Relaxed point defects in Pb5Zr4TiO15 (Cm)

Each is one defect in a periodic cell, named by the atoms that it adds and removes. Nearby atoms may have rearranged, and its site needn't be the most stable one. Unless it was free, the lattice is the bulk crystal's, which may come from another functional.

N in place of one O atom (NO74Pb25Ti5Zr20, atomic moments summing to 0.7 μB), loosely relaxed in r2SCAN:
125
Lattice="-2.9797 -8.7986 -0.0044 -8.939 2.9329 -0.0131 -2.6842 -2.9329 -20.5685" pbc="T T T"
Pb -5.664 -11.727 -20.564
Pb -8.649 -8.816 -20.572
Pb -5.67 -5.887 -20.564
Pb -8.643 -2.924 -20.562
O -12.201 -8.8 -20.344
O -6.271 -8.822 -20.32
O -9.256 -5.901 -20.333
O -12.215 -2.949 -20.33
O -6.237 -2.905 -20.32
Zr -11.973 -8.802 -18.309
Zr -6.015 -8.805 -18.283
Zr -8.999 -5.883 -18.306
Zr -11.976 -2.965 -18.299
Zr -6.017 -2.945 -18.285
O -13.667 -7.431 -18.174
O -4.738 -7.239 -18.16
O -7.705 -4.318 -18.179
O -10.681 -1.404 -18.156
O -7.699 -10.194 -18.101
O -7.7 -7.426 -18.134
O -10.664 -7.267 -18.086
O -10.661 -4.486 -18.139
O -4.698 -4.47 -18.099
O -7.699 -1.555 -18.139
Pb -8.69 -8.814 -16.378
Pb -5.72 -5.874 -16.365
Pb -8.733 -2.961 -16.431
Pb -2.772 -2.974 -16.423
Pb -11.659 -5.902 -16.346
O -9.322 -0.018 -16.19
O -6.281 -8.792 -16.131
O -3.325 -5.903 -16.129
O -9.242 -5.812 -16.14
O -6.336 -2.967 -16.131
Zr -9.055 -0.02 -14.18
Zr -6.069 -8.835 -14.1
O -10.746 -7.227 -14.109
Zr -9.038 -5.882 -14.11
Zr -12.036 -2.954 -14.111
Zr -6.076 -2.942 -14.107
O -4.793 -4.506 -13.983
O -10.732 -1.401 -13.978
O -4.781 -1.384 -13.98
O -4.729 -10.337 -13.924
O -7.72 -7.404 -13.935
O -4.753 -7.288 -13.909
O -10.704 -4.47 -13.915
O -7.743 -4.333 -13.88
O -7.749 -1.539 -13.934
Pb -8.76 -8.828 -12.173
Pb -11.767 -5.935 -12.25
Pb -5.815 -5.89 -12.202
Pb -8.773 -2.979 -12.185
Pb -2.772 -3.033 -12.134
O -6.37 -8.827 -11.922
O -9.392 -5.975 -11.945
O -3.403 -5.816 -11.934
O -6.365 -2.894 -11.928
N -9.306 0.089 -11.929
Ti -5.975 -8.82 -10.093
Ti -9.02 -5.904 -10.102
Ti -3.058 -5.901 -10.093
O -7.919 -4.396 -10.061
Ti -6.004 -2.922 -10.09
O -7.844 -7.31 -9.975
O -4.88 -7.333 -10.019
O -10.855 -4.4 -10.017
O -4.906 -4.391 -9.987
O -10.87 -1.507 -9.977
O -4.859 -1.476 -9.974
O -1.835 -1.451 -9.984
O -7.855 -1.419 -10.013
Ti -8.932 0.064 -10.001
O -10.755 -7.305 -9.889
Pb -5.898 -5.876 -8.381
Pb -8.891 -2.981 -8.413
Pb -11.819 -5.818 -8.31
Pb -2.887 -2.969 -8.341
Pb -5.839 -0.005 -8.337
O -6.49 -2.942 -8.151
O -6.415 -8.79 -8.141
O -3.497 -5.892 -8.129
O -9.407 -5.781 -8.124
O -9.457 0.006 -8.102
Zr -6.201 -8.798 -6.09
Zr -9.178 -5.859 -6.086
Zr -3.237 -5.855 -6.089
Zr -6.222 -2.932 -6.111
Zr -9.183 -0.005 -6.074
O -10.875 -7.234 -5.958
O -1.952 -4.292 -5.955
O -4.907 -1.386 -5.964
O -7.878 -7.407 -5.94
O -4.901 -7.254 -5.899
O -10.868 -4.464 -5.936
O -4.914 -4.472 -5.937
O -7.883 -4.31 -5.899
O -7.864 -1.524 -5.896
O -1.911 -1.526 -5.894
Pb -11.888 -5.855 -4.218
Pb -5.915 -5.847 -4.183
Pb -8.875 -2.936 -4.159
Pb -2.952 -2.927 -4.193
Pb -5.915 -0.021 -4.198
O -9.487 -5.871 -3.955
O -3.513 -5.836 -3.941
O -6.467 -2.919 -3.943
O -9.488 -0.013 -3.942
O -3.53 -0.032 -3.942
Zr -9.24 -5.875 -1.925
Zr -3.282 -5.871 -1.907
Zr -6.252 -2.934 -1.902
Zr -9.242 0.007 -1.907
Zr -3.28 -0.007 -1.907
O -7.933 -7.41 -1.757
O -4.966 -7.248 -1.776
O -7.958 -4.301 -1.801
O -7.939 -1.543 -1.758
O -7.945 1.553 -1.755
O -10.913 -4.473 -1.75
O -4.956 -4.479 -1.741
O -1.979 -4.326 -1.722
O -1.981 -1.551 -1.736
O -4.961 -1.382 -1.724
Pb -8.964 -2.925 -0.048

N in place of one O atom (NO74Pb25Ti5Zr20, charge +2, atomic moments summing to 0.7 μB), loosely relaxed in r2SCAN:
125
Lattice="-2.9797 -8.7986 -0.0044 -8.939 2.9329 -0.0131 -2.6842 -2.9329 -20.5685" pbc="T T T"
Pb -8.621 -2.903 -20.569
Pb -5.62 -5.879 -20.521
Pb -11.571 0.008 -20.436
O -12.157 -8.915 -20.329
O -6.315 -8.781 -20.315
O -9.181 -5.942 -20.339
O -12.166 -2.868 -20.339
O -6.233 -2.927 -20.332
Zr -11.945 -8.841 -18.275
Zr -5.993 -8.795 -18.285
O -13.679 -7.472 -18.302
Zr -8.992 -5.913 -18.317
Zr -11.94 -2.981 -18.291
Zr -6.013 -2.944 -18.291
O -4.694 -7.257 -18.215
O -10.671 -1.399 -18.153
O -7.667 -10.227 -18.1
O -10.643 -7.294 -18.096
O -10.604 -4.485 -18.122
O -4.671 -4.473 -18.114
O -7.655 -4.383 -18.128
O -7.674 -1.587 -18.086
O -7.669 -7.45 -18.031
Pb -2.841 -2.933 -16.506
Pb -8.678 -8.815 -16.392
Pb -11.643 -5.903 -16.353
Pb -5.742 -5.768 -16.395
Pb -8.7 -3.092 -16.371
O -12.317 -8.722 -16.165
O -12.245 -2.965 -16.153
O -6.187 -8.97 -16.117
O -9.267 -5.874 -16.128
O -6.262 -3.069 -16.127
Zr -9.053 -0.075 -14.176
Zr -6.045 -8.881 -14.098
Zr -9.035 -6 -14.107
Zr -6.115 -2.98 -14.095
Zr -12.029 -2.936 -14.139
O -7.668 -7.476 -14.048
O -10.754 -7.262 -13.972
O -4.8 -4.562 -13.977
O -10.69 -4.468 -13.952
O -7.751 -4.396 -13.965
O -7.698 -1.552 -14.048
O -4.672 -7.378 -13.855
O -10.736 -1.371 -13.895
O -4.656 -1.544 -13.819
O -4.649 -10.343 -13.662
Pb -11.88 -5.813 -12.351
Pb -5.819 -5.959 -12.231
Pb -8.894 -3.249 -12.199
Pb -2.971 -2.99 -12.2
Pb -8.754 -8.994 -12.093
O -6.382 -8.762 -11.888
O -9.272 -5.813 -11.935
O -3.4 -5.822 -11.943
O -6.4 -3.005 -11.925
N -9.079 -0.135 -11.779
O -8.332 -0.902 -10.951
Ti -6.027 -8.693 -10.068
Ti -8.997 -5.924 -10.093
Ti -3.086 -5.78 -10.102
Ti -6.05 -3.136 -10.093
O -5.079 -1.503 -10.055
O -7.838 -7.311 -9.984
O -4.883 -7.304 -9.968
O -7.871 -4.328 -10.011
O -10.987 -1.361 -9.992
O -1.852 -1.364 -9.98
O -10.763 -7.115 -9.931
O -4.862 -4.46 -9.946
O -10.816 -4.24 -9.945
Ti -9.173 0.545 -9.898
Pb -9.008 -3.184 -8.265
Pb -5.853 -0.165 -8.289
Pb -5.869 -5.943 -8.167
Pb -11.828 -5.502 -8.207
Pb -2.929 -3.067 -8.21
O -6.561 -2.798 -8.197
O -6.495 -8.791 -8.147
O -3.488 -5.855 -8.089
O -9.381 -5.669 -8.112
O -9.353 -0.04 -8.125
Zr -6.19 -8.782 -6.076
Zr -9.177 -5.873 -6.059
Zr -6.256 -2.924 -6.127
O -10.866 -1.335 -6.074
Zr -9.171 -0.001 -6.058
O -4.917 -7.226 -6.018
Zr -3.226 -5.809 -6.008
O -10.907 -4.47 -6.032
O -4.934 -4.458 -5.994
O -7.954 -4.226 -6.039
O -4.949 -1.351 -6.048
O -7.857 -7.377 -5.89
O -10.824 -7.246 -5.862
O -1.873 -1.496 -5.918
O -7.798 -1.448 -5.792
Pb -11.886 -5.883 -4.193
Pb -5.964 -0.051 -4.25
Pb -5.894 -5.736 -4.058
Pb -8.856 -2.956 -4.074
Pb -2.92 -2.768 -4.078
O -9.471 -5.699 -3.955
O -6.457 -3.037 -3.958
O -3.494 -0.138 -3.962
O -3.49 -5.861 -3.926
O -9.517 -0.005 -3.94
Zr -9.239 -5.885 -1.914
Zr -3.252 -5.879 -1.862
Zr -6.231 -2.925 -1.884
Zr -9.219 0.017 -1.899
Zr -3.271 -0.006 -1.917
O -7.931 1.571 -1.872
O -7.896 -7.398 -1.791
O -4.945 -7.261 -1.795
O -4.969 -4.518 -1.827
O -7.945 -4.309 -1.786
O -7.934 -1.564 -1.804
O -2.02 -1.609 -1.822
O -4.961 -1.377 -1.754
O -1.932 -4.359 -1.661
O -10.84 -4.426 -1.625
Pb -9.004 -2.969 -0.096
Pb -5.985 -5.889 -0.042

Sc in place of one Ti atom (O75Pb25ScTi4Zr20, charge -1), loosely relaxed in r2SCAN:
125
Lattice="-2.9797 -8.7986 -0.0044 -8.939 2.9329 -0.0131 -2.6842 -2.9329 -20.5685" pbc="T T T"
Pb -11.593 -0.032 -20.45
Pb -5.614 -5.899 -20.414
O -12.153 -8.933 -20.312
O -6.357 -8.722 -20.317
O -9.187 -5.985 -20.338
O -12.179 -2.868 -20.305
O -6.29 -2.866 -20.336
Zr -11.965 -8.815 -18.268
Zr -6.017 -8.826 -18.289
O -13.657 -7.428 -18.343
O -4.762 -7.211 -18.26
Zr -9.024 -5.877 -18.318
Zr -11.945 -2.972 -18.257
Zr -6.036 -2.902 -18.308
O -7.737 -10.138 -18.166
O -10.63 -4.474 -18.184
O -4.746 -4.479 -18.215
O -7.654 -4.376 -18.093
O -7.719 -1.581 -18.057
O -10.682 -1.385 -18.083
O -7.647 -7.359 -18.011
O -10.617 -7.311 -18.049
Pb -5.843 -5.809 -16.513
Pb -8.684 -8.754 -16.359
Pb -8.693 -3.043 -16.342
Pb -2.757 -2.991 -16.291
O -12.337 -8.614 -16.167
Pb -11.655 -6.012 -16.24
O -3.39 -5.852 -16.158
O -6.254 -3.025 -16.152
O -6.23 -8.863 -16.148
O -9.28 -5.803 -16.129
O -10.795 -1.32 -14.175
Zr -6.056 -8.772 -14.108
O -10.784 -7.194 -14.092
Zr -9.032 -5.848 -14.094
Zr -12.064 -2.927 -14.149
Zr -6.06 -2.94 -14.126
O -7.716 -1.536 -14.067
Zr -9.049 -0.03 -14.114
O -7.775 -7.439 -14.029
O -10.718 -4.44 -13.958
O -7.733 -4.319 -13.977
O -4.738 -1.409 -13.961
O -4.741 -10.287 -13.888
O -4.721 -7.279 -13.887
O -4.749 -4.462 -13.896
Pb -11.794 -5.825 -12.252
Pb -8.748 -8.839 -12.212
Pb -2.801 -2.902 -12.195
Pb -5.76 -5.779 -12.102
Pb -8.741 -2.923 -12.094
O -9.353 -0.13 -12.07
O -9.357 -5.916 -11.983
O -6.372 -2.901 -11.965
O -6.416 -8.799 -11.942
O -3.347 -5.818 -11.937
Ti -6.014 -8.77 -10.099
Ti -9.062 -5.993 -10.127
Ti -3.045 -5.841 -10.075
O -4.964 -4.409 -10.072
Ti -6.064 -2.842 -10.093
Sc -9.027 -0.029 -10.086
O -7.848 -7.371 -9.999
O -4.895 -7.312 -10.042
O -10.721 -7.222 -9.986
O -7.934 -4.48 -10.036
O -10.845 -4.331 -9.971
O -7.762 -1.652 -9.978
O -10.847 -1.459 -9.956
O -4.883 -1.462 -9.987
O -1.905 -1.428 -10.037
Pb -11.803 -5.919 -8.363
Pb -5.934 -5.755 -8.424
Pb -8.867 -3.075 -8.409
Pb -2.866 -2.904 -8.316
Pb -5.859 0.033 -8.325
O -6.435 -8.812 -8.134
O -9.385 -5.856 -8.107
O -3.538 -5.79 -8.132
O -6.397 -3.082 -8.113
O -9.453 0.103 -8.054
Zr -6.212 -8.764 -6.088
Zr -9.185 -5.878 -6.066
Zr -3.243 -5.843 -6.109
Zr -6.216 -2.954 -6.083
Zr -9.172 -0.022 -6.059
O -10.878 -4.461 -5.99
O -1.959 -4.279 -5.961
O -7.907 -7.442 -5.942
O -10.887 -7.224 -5.919
O -7.885 -4.322 -5.886
O -7.836 -1.525 -5.933
O -4.872 -1.429 -5.907
O -4.861 -7.279 -5.848
O -4.884 -4.468 -5.807
O -1.91 -1.499 -5.847
Pb -11.968 -5.804 -4.299
Pb -8.891 -2.971 -4.152
Pb -2.977 -2.889 -4.225
Pb -5.86 -5.848 -4.068
Pb -5.911 -0.092 -4.148
O -3.432 -5.912 -3.909
O -9.519 -5.766 -3.947
O -6.512 -2.875 -3.923
O -9.494 -0.055 -3.925
O -3.522 -0.029 -3.93
Zr -9.27 -5.854 -1.94
Zr -3.263 -5.871 -1.867
O -4.98 -4.506 -1.868
Zr -6.251 -2.922 -1.882
Zr -9.259 0.027 -1.909
Zr -3.272 -0.026 -1.89
O -7.93 -7.373 -1.794
O -4.965 -7.25 -1.778
O -7.988 -4.267 -1.812
O -1.992 -1.57 -1.75
O -5.006 -1.331 -1.8
O -7.924 -1.514 -1.686
O -7.91 1.53 -1.736
O -10.881 -4.449 -1.585
O -1.903 -4.391 -1.6
Pb -9.021 -2.888 -0.081
Pb -6.033 0.11 -0.069
Pb -6.007 -5.883 -0.035

Sc in place of one Ti atom (O75Pb25ScTi4Zr20, charge +1), loosely relaxed in r2SCAN:
125
Lattice="-2.9797 -8.7986 -0.0044 -8.939 2.9329 -0.0131 -2.6842 -2.9329 -20.5685" pbc="T T T"
Pb -14.573 -8.764 -20.496
Pb -11.605 -5.911 -20.542
Pb -5.653 -5.86 -20.544
O -12.166 -8.846 -20.329
O -6.267 -8.736 -20.322
O -9.182 -5.881 -20.323
O -12.207 -2.984 -20.332
O -6.273 -2.956 -20.329
Zr -11.945 -8.842 -18.289
Zr -5.991 -8.807 -18.294
O -13.683 -7.473 -18.311
Zr -8.977 -5.911 -18.287
Zr -11.94 -2.976 -18.29
Zr -6.008 -2.928 -18.301
O -7.668 -10.205 -18.166
O -10.666 -7.262 -18.173
O -4.688 -4.485 -18.163
O -10.67 -1.399 -18.174
O -4.694 -7.269 -18.132
O -10.605 -4.48 -18.141
O -7.634 -4.392 -18.076
O -7.693 -1.6 -18.105
O -7.633 -7.419 -17.992
Pb -5.763 -5.817 -16.456
Pb -2.829 -2.935 -16.493
Pb -11.66 -5.898 -16.351
Pb -8.685 -3.066 -16.352
Pb -8.635 -8.813 -16.318
O -12.32 -8.678 -16.193
O -12.25 -2.946 -16.164
O -6.199 -9.034 -16.113
O -9.295 -5.868 -16.148
O -6.22 -3.011 -16.145
O -7.68 -7.487 -14.178
Zr -12.016 -2.945 -14.16
Zr -9.039 -0.067 -14.209
Zr -6.05 -8.865 -14.075
Zr -9.016 -5.982 -14.122
Zr -6.104 -3.001 -14.112
O -7.657 -1.518 -14.089
O -10.749 -7.242 -14.033
O -10.696 -4.481 -13.988
O -7.735 -4.384 -14.042
O -10.744 -1.354 -13.996
O -4.674 -7.36 -13.865
O -4.752 -4.527 -13.925
O -4.631 -1.565 -13.808
O -4.629 -10.322 -13.666
Pb -11.842 -5.86 -12.363
Pb -3.001 -3.013 -12.29
Pb -5.767 -5.958 -12.192
Pb -8.856 -9.046 -12.084
Pb -8.868 -3.211 -12.128
O -9.236 -5.817 -11.967
O -9.137 -0.064 -11.976
O -6.385 -8.696 -11.908
O -3.366 -5.814 -11.93
O -6.408 -3.011 -11.946
O -8.228 -0.946 -11.167
Ti -6.059 -8.684 -10.083
Ti -9.08 -6.004 -10.111
Ti -3.044 -5.714 -10.082
Ti -6.092 -3.171 -10.088
O -5.191 -1.482 -10.074
O -4.855 -4.463 -9.968
O -7.874 -4.256 -10.029
O -1.987 -1.381 -9.965
O -10.92 -1.316 -9.989
O -7.851 -7.326 -9.948
O -4.881 -7.313 -9.938
O -10.704 -7.047 -9.94
O -10.79 -4.187 -9.926
Sc -9.25 0.356 -9.95
Pb -11.823 -5.584 -8.309
Pb -9.002 -3.219 -8.269
Pb -5.881 -0.144 -8.293
Pb -5.849 -5.953 -8.169
Pb -2.904 -2.899 -8.193
O -6.524 -2.823 -8.161
O -6.533 -8.832 -8.127
O -3.462 -5.826 -8.085
O -9.354 -5.622 -8.096
O -9.441 -0.011 -8.006
Zr -6.2 -8.786 -6.059
Zr -6.255 -2.919 -6.109
O -4.942 -7.209 -6.041
Zr -9.19 -5.873 -6.048
Zr -3.219 -5.813 -6.022
O -10.905 -4.471 -5.995
O -4.941 -4.461 -5.955
O -7.961 -4.226 -5.993
O -4.961 -1.341 -5.999
Zr -9.166 0.015 -6.012
O -7.862 -7.369 -5.879
O -10.817 -7.238 -5.85
O -1.922 -1.521 -5.921
O -10.851 -1.365 -5.866
O -7.804 -1.457 -5.738
Pb -5.958 -0.027 -4.215
Pb -11.877 -5.845 -4.148
Pb -5.922 -5.769 -4.12
Pb -8.884 -2.932 -4.104
Pb -2.909 -2.852 -4.054
O -3.551 -5.926 -3.927
O -9.471 -5.72 -3.932
O -6.47 -3.052 -3.942
O -3.486 -0.072 -3.947
O -9.506 0.099 -3.897
Zr -9.228 -5.873 -1.895
Zr -3.261 -5.866 -1.879
Zr -6.239 -2.938 -1.9
Zr -9.212 0.006 -1.872
Zr -3.268 -0.004 -1.906
O -7.906 -7.402 -1.763
O -4.979 -4.522 -1.801
O -1.999 -4.294 -1.8
O -7.933 -1.573 -1.804
O -4.959 -1.384 -1.77
O -7.913 1.553 -1.778
O -4.945 -7.267 -1.719
O -10.881 -4.452 -1.686
O -7.916 -4.33 -1.711
O -1.986 -1.56 -1.733
Pb -5.982 -5.891 -0.046
Pb -5.961 0.002 -0.021

Sc in place of one Ti atom (O75Pb25ScTi4Zr20, charge +3), loosely relaxed in r2SCAN:
125
Lattice="-2.9797 -8.7986 -0.0044 -8.939 2.9329 -0.0131 -2.6842 -2.9329 -20.5685" pbc="T T T"
Pb -5.686 -11.546 -20.498
Pb -8.606 -8.817 -20.465
Pb -5.616 -5.859 -20.455
O -12.19 -8.953 -20.366
O -9.24 -5.737 -20.354
O -6.251 -8.84 -20.317
O -12.09 -2.99 -20.331
O -6.346 -2.861 -20.341
O -7.775 -10.11 -18.262
Zr -12.014 -8.797 -18.316
Zr -6.026 -8.809 -18.257
O -13.694 -7.451 -18.326
Zr -9.043 -5.835 -18.328
O -4.748 -4.487 -18.305
Zr -11.97 -2.955 -18.277
Zr -6.034 -2.913 -18.283
O -7.713 -7.38 -18.222
O -4.751 -7.234 -18.197
O -10.626 -7.31 -18.128
O -7.701 -4.312 -18.102
O -10.64 -4.457 -17.999
O -10.614 -1.461 -18.003
O -7.691 -1.521 -18.027
Pb -8.909 -8.701 -16.562
Pb -5.854 -5.802 -16.523
Pb -8.812 -2.92 -16.443
Pb -11.666 -5.994 -16.28
Pb -2.744 -3.026 -16.258
O -12.3 -8.637 -16.178
O -3.478 -5.771 -16.168
O -6.406 -8.74 -16.138
O -9.225 -6.022 -16.092
O -6.165 -2.981 -16.127
Zr -6.132 -8.757 -14.151
Zr -3.18 -5.852 -14.174
O -10.832 -1.351 -14.207
Zr -9.123 -5.874 -14.061
O -10.773 -4.454 -14.061
Zr -6.169 -2.938 -14.108
Zr -9.084 0.008 -14.105
O -4.922 -10.33 -14.048
O -4.821 -7.256 -13.957
O -10.848 -7.174 -13.999
O -7.748 -4.375 -13.96
O -7.801 -1.561 -14.011
O -4.74 -4.396 -13.808
O -7.881 -7.47 -13.576
O -4.862 -1.349 -13.585
Pb -11.913 -5.704 -12.306
Pb -3.011 -2.943 -12.337
Pb -8.846 -2.906 -12.243
Pb -5.805 -5.779 -12.103
O -9.551 -0.058 -12.123
Pb -8.405 -8.82 -11.883
O -3.316 -5.987 -11.929
O -9.526 -5.704 -11.9
O -6.446 -3.04 -11.933
O -6.199 -8.78 -11.836
O -7.284 -0.143 -10.486
O -8.12 -7.324 -10.246
O -7.762 -1.496 -10.215
O -4.922 -1.441 -10.189
Ti -3.043 -5.939 -10.067
Ti -9.055 -5.599 -10.093
Ti -6.035 -3.011 -10.112
Sc -9.423 -0.112 -10.15
Ti -5.788 -8.783 -9.99
O -4.886 -4.429 -10.036
O -7.83 -4.305 -9.972
O -10.879 -1.54 -9.98
O -4.754 -7.291 -9.921
O -10.805 -4.46 -9.881
O -1.657 -1.354 -9.876
Pb -5.867 0.081 -8.375
O -6.483 -8.711 -8.187
O -9.459 -6.099 -8.21
Pb -5.811 -5.788 -8.185
O -6.403 -2.857 -8.153
O -3.469 -5.814 -8.099
O -9.346 -0.127 -8.058
Pb -11.858 -5.655 -8.031
Pb -2.868 -3.056 -8.019
Pb -8.834 -2.834 -7.985
O -10.791 -4.42 -6.241
Zr -6.197 -8.775 -6.098
Zr -9.158 -5.889 -6.093
O -7.901 -4.295 -6.11
Zr -6.173 -2.893 -6.075
O -1.929 -1.543 -6.079
O -4.862 -7.253 -6.014
Zr -3.197 -5.863 -6.009
O -4.92 -4.498 -6.023
O -1.963 -4.248 -5.991
O -7.878 -1.564 -5.951
Zr -9.132 0.026 -6.038
O -7.814 -7.37 -5.862
O -10.856 -7.191 -5.877
O -4.826 -1.417 -5.896
Pb -5.915 -5.856 -4.166
Pb -2.966 -2.795 -4.173
Pb -11.855 -5.982 -3.993
O -9.454 -5.648 -3.985
Pb -8.844 -3.053 -4.049
O -6.483 -3.064 -3.961
Pb -5.818 -0.003 -4
O -3.495 -5.862 -3.941
O -3.385 -0.067 -3.945
O -9.555 0.159 -3.948
O -7.949 1.622 -2.007
O -7.941 -7.412 -1.948
Zr -9.22 -5.85 -1.897
Zr -3.271 -5.819 -1.89
Zr -6.226 -2.944 -1.891
O -7.925 -1.511 -1.872
O -4.981 -1.341 -1.874
Zr -9.234 0.039 -1.904
Zr -3.238 0.015 -1.873
O -7.967 -4.251 -1.808
O -4.923 -7.248 -1.749
O -4.913 -4.454 -1.733
O -10.875 -4.423 -1.677
O -1.904 -4.34 -1.716
O -1.968 -1.538 -1.665
Pb -9.033 -2.812 -0.121
Pb -5.997 0.003 -0.049

Sc in place of one Ti atom (O75Pb25ScTi4Zr20, charge +2, atomic moments summing to 0.9 μB), loosely relaxed in r2SCAN:
125
Lattice="-2.9797 -8.7986 -0.0044 -8.939 2.9329 -0.0131 -2.6842 -2.9329 -20.5685" pbc="T T T"
Pb -11.623 -5.902 -20.579
Pb -14.577 -8.771 -20.51
Pb -5.643 -5.857 -20.542
O -12.166 -8.869 -20.337
O -6.278 -8.73 -20.323
O -9.177 -5.886 -20.327
O -12.193 -2.975 -20.329
O -6.275 -2.949 -20.325
Zr -11.953 -8.837 -18.307
Zr -6.003 -8.8 -18.304
O -13.682 -7.46 -18.302
Zr -8.987 -5.911 -18.299
Zr -11.943 -2.967 -18.291
Zr -6.019 -2.934 -18.3
O -10.673 -7.259 -18.168
O -4.689 -4.488 -18.152
O -10.67 -1.397 -18.164
O -7.661 -10.226 -18.135
O -4.689 -7.274 -18.126
O -10.606 -4.475 -18.119
O -7.642 -4.395 -18.074
O -7.688 -1.59 -18.081
O -7.648 -7.426 -18
Pb -5.768 -5.806 -16.465
Pb -2.864 -2.907 -16.535
Pb -11.683 -5.883 -16.407
Pb -8.699 -3.058 -16.384
Pb -8.658 -8.818 -16.346
O -12.323 -8.673 -16.209
O -6.209 -9.001 -16.109
O -9.308 -5.898 -16.134
O -6.222 -3.048 -16.134
O -12.239 -2.942 -16.149
Zr -9.057 -0.066 -14.25
Zr -6.038 -8.855 -14.092
O -7.708 -7.504 -14.115
Zr -9.046 -6.002 -14.121
Zr -6.144 -2.994 -14.11
Zr -12.019 -2.935 -14.15
O -7.666 -1.507 -14.136
O -7.752 -4.393 -13.987
O -10.757 -7.261 -13.945
O -4.681 -7.348 -13.86
O -10.698 -4.476 -13.946
O -4.727 -4.485 -13.89
O -10.719 -1.367 -13.94
O -4.66 -1.543 -13.783
O -4.661 -10.337 -13.687
Pb -11.86 -5.816 -12.335
Pb -3.08 -3.01 -12.323
Pb -5.761 -5.951 -12.161
Pb -8.756 -9.045 -12.095
Pb -8.875 -3.315 -12.126
O -9.112 -0.054 -11.979
O -6.411 -8.718 -11.901
O -9.241 -5.779 -11.947
O -3.364 -5.833 -11.916
O -6.412 -2.992 -11.938
O -8.2 -0.893 -11.303
Ti -6.065 -8.69 -10.057
Ti -9.089 -6.023 -10.087
Ti -3.011 -5.71 -10.077
Ti -6.08 -3.172 -10.087
O -5.187 -1.462 -10.09
O -7.859 -7.338 -9.969
O -10.706 -7.083 -9.954
O -4.825 -4.445 -9.984
O -7.857 -4.254 -10.024
O -1.973 -1.375 -9.952
O -10.85 -1.332 -10
O -4.898 -7.318 -9.94
O -10.787 -4.209 -9.937
Sc -9.279 0.364 -9.924
Pb -11.813 -5.569 -8.284
Pb -5.885 -0.155 -8.279
Pb -5.836 -5.938 -8.155
Pb -8.99 -3.234 -8.248
O -6.504 -2.817 -8.17
O -6.547 -8.831 -8.132
O -3.452 -5.812 -8.099
O -9.344 -5.651 -8.107
Pb -2.911 -2.927 -8.143
O -9.421 -0.026 -8.007
Zr -6.199 -8.78 -6.057
O -4.927 -7.219 -6.071
Zr -6.248 -2.922 -6.102
Zr -9.185 -5.875 -6.047
Zr -3.216 -5.823 -6.02
O -10.898 -4.471 -6.015
O -4.929 -4.461 -5.961
O -7.95 -4.232 -6.009
O -1.928 -1.529 -5.955
O -4.951 -1.351 -5.988
Zr -9.158 0.009 -6.002
O -7.864 -7.376 -5.881
O -10.822 -7.234 -5.854
O -10.855 -1.359 -5.892
O -7.801 -1.462 -5.74
Pb -11.874 -5.859 -4.151
Pb -5.946 -0.037 -4.209
Pb -5.911 -5.747 -4.091
Pb -8.876 -2.95 -4.1
Pb -2.92 -2.846 -4.079
O -3.538 -5.921 -3.929
O -9.468 -5.712 -3.938
O -6.466 -3.065 -3.942
O -3.463 -0.075 -3.948
O -9.522 0.105 -3.901
Zr -9.229 -5.872 -1.901
Zr -3.256 -5.864 -1.876
Zr -6.239 -2.931 -1.895
Zr -9.216 0.009 -1.877
Zr -3.264 -0.004 -1.905
O -7.898 -7.395 -1.77
O -4.984 -4.526 -1.814
O -1.988 -4.298 -1.78
O -7.932 -1.568 -1.808
O -4.957 -1.378 -1.779
O -7.916 1.559 -1.799
O -4.941 -7.263 -1.723
O -10.871 -4.443 -1.671
O -7.92 -4.325 -1.72
O -1.977 -1.554 -1.715
Pb -5.995 -5.883 -0.062
Pb -5.962 0.016 -0.037
